Relaxed surfaces of BIr2Os3 (P-6m2)

Miller indices refer to the conventional cell with roughly a = 2.8 Å, c = 11.7 Å. A slab's termination, or an adsorbate's site, needn't be the most stable one. Unless it was free, the lattice is the bulk crystal's, which may come from another functional.

A (0001) slab with N added as an adsorbate (B7Ir14NOs21), relaxed in r2SCAN with the first 21 atoms held:
43
Lattice="-1.3805 7.1732 0 -6.9024 2.3911 0 0 0 23.8124" pbc="T T F"
Ir 0 0 5.891
Ir -4.141 2.391 5.891
Ir -1.38 2.391 5.891
Ir -5.522 4.782 5.891
Ir -2.761 4.782 5.891
Ir -6.902 7.173 5.891
Ir -4.141 7.173 5.891
B -2.761 1.594 7.302
B -6.902 3.985 7.302
B -4.141 3.985 7.302
B -1.38 3.985 7.302
B -5.522 6.376 7.302
B -2.761 6.376 7.302
B -6.902 8.767 7.302
Ir 0 0 8.867
Ir -4.141 2.391 8.867
Ir -1.38 2.391 8.867
Ir -5.522 4.782 8.867
Ir -2.761 4.782 8.867
Ir -6.902 7.173 8.867
Ir -4.141 7.173 8.867
Os -6.907 3.987 11.137
Os -1.376 3.988 11.137
Os -5.522 6.371 11.137
Os -2.761 6.376 11.147
Os -2.763 1.594 11.15
Os -4.141 3.983 11.15
Os -6.901 8.769 11.15
Os -4.141 2.391 13.231
Os 0 0 13.255
Os -1.393 2.395 13.263
Os -5.519 4.769 13.263
Os -2.761 4.782 13.255
Os -6.893 7.183 13.263
Os -4.142 7.173 13.255
Os -6.986 4.037 15.314
Os -1.294 4.031 15.314
Os -5.526 6.278 15.314
Os -2.761 6.376 15.317
Os -2.702 1.542 15.368
Os -4.126 4.062 15.368
Os -6.977 8.742 15.368
N -4.141 2.391 16.38

A (0001) slab with O added as an adsorbate (B7Ir14OOs21), relaxed in r2SCAN with the first 21 atoms held:
43
Lattice="-1.3805 7.1732 0 -6.9024 2.3911 0 0 0 23.8124" pbc="T T F"
Ir 0 0 5.891
Ir -4.141 2.391 5.891
Ir -1.38 2.391 5.891
Ir -5.522 4.782 5.891
Ir -2.761 4.782 5.891
Ir -6.902 7.173 5.891
Ir -4.141 7.173 5.891
B -2.761 1.594 7.302
B -6.902 3.985 7.302
B -4.141 3.985 7.302
B -1.38 3.985 7.302
B -5.522 6.376 7.302
B -2.761 6.376 7.302
B -6.902 8.767 7.302
Ir 0 0 8.867
Ir -4.141 2.391 8.867
Ir -1.38 2.391 8.867
Ir -5.522 4.782 8.867
Ir -2.761 4.782 8.867
Ir -6.902 7.173 8.867
Ir -4.141 7.173 8.867
Os -6.908 3.987 11.138
Os -1.376 3.989 11.138
Os -5.521 6.37 11.138
Os -2.761 6.376 11.144
Os -2.767 1.595 11.15
Os -4.14 3.98 11.15
Os -6.898 8.771 11.15
Os -4.141 2.391 13.246
Os -1.396 2.39 13.259
Os -5.513 4.77 13.259
Os -2.768 4.783 13.255
Os -6.896 7.187 13.259
Os -4.137 7.179 13.255
Os -8.28 9.558 13.255
Os -6.981 4.037 15.31
Os -1.297 4.027 15.31
Os -5.528 6.282 15.311
Os -2.761 6.376 15.319
Os -2.689 1.54 15.365
Os -4.131 4.075 15.365
Os -6.986 8.732 15.365
O -4.142 2.391 16.492

A (0001) slab with O added as an adsorbate (B7Ir14OOs21), relaxed in r2SCAN with the first 21 atoms held:
43
Lattice="-1.3805 7.1732 0 -6.9024 2.3911 0 0 0 23.8124" pbc="T T F"
Ir 0 0 5.891
Ir -4.141 2.391 5.891
Ir -1.38 2.391 5.891
Ir -5.522 4.782 5.891
Ir -2.761 4.782 5.891
Ir -6.902 7.173 5.891
Ir -4.141 7.173 5.891
B -2.761 1.594 7.302
B -6.902 3.985 7.302
B -4.141 3.985 7.302
B -1.38 3.985 7.302
B -5.522 6.376 7.302
B -2.761 6.376 7.302
B -6.902 8.767 7.302
Ir 0 0 8.867
Ir -4.141 2.391 8.867
Ir -1.38 2.391 8.867
Ir -5.522 4.782 8.867
Ir -2.761 4.782 8.867
Ir -6.902 7.173 8.867
Ir -4.141 7.173 8.867
Os -4.141 3.985 11.133
Os -1.377 3.989 11.144
Os -5.527 6.377 11.144
Os -6.9 8.762 11.144
Os -2.761 1.595 11.151
Os -6.901 3.985 11.151
Os -2.762 6.375 11.151
Os -4.147 2.399 13.245
Os -5.512 4.783 13.245
Os -2.765 4.773 13.245
Os -6.896 2.389 13.255
Os -1.382 2.398 13.255
Os -6.902 7.173 13.266
Os -4.146 7.168 13.255
Os -4.141 3.985 15.307
Os -1.389 4.05 15.314
Os -5.574 6.336 15.314
Os -6.842 8.742 15.314
Os -2.723 1.554 15.357
Os -6.956 3.972 15.357
Os -2.745 6.429 15.357
O -1.38 0.797 16.752
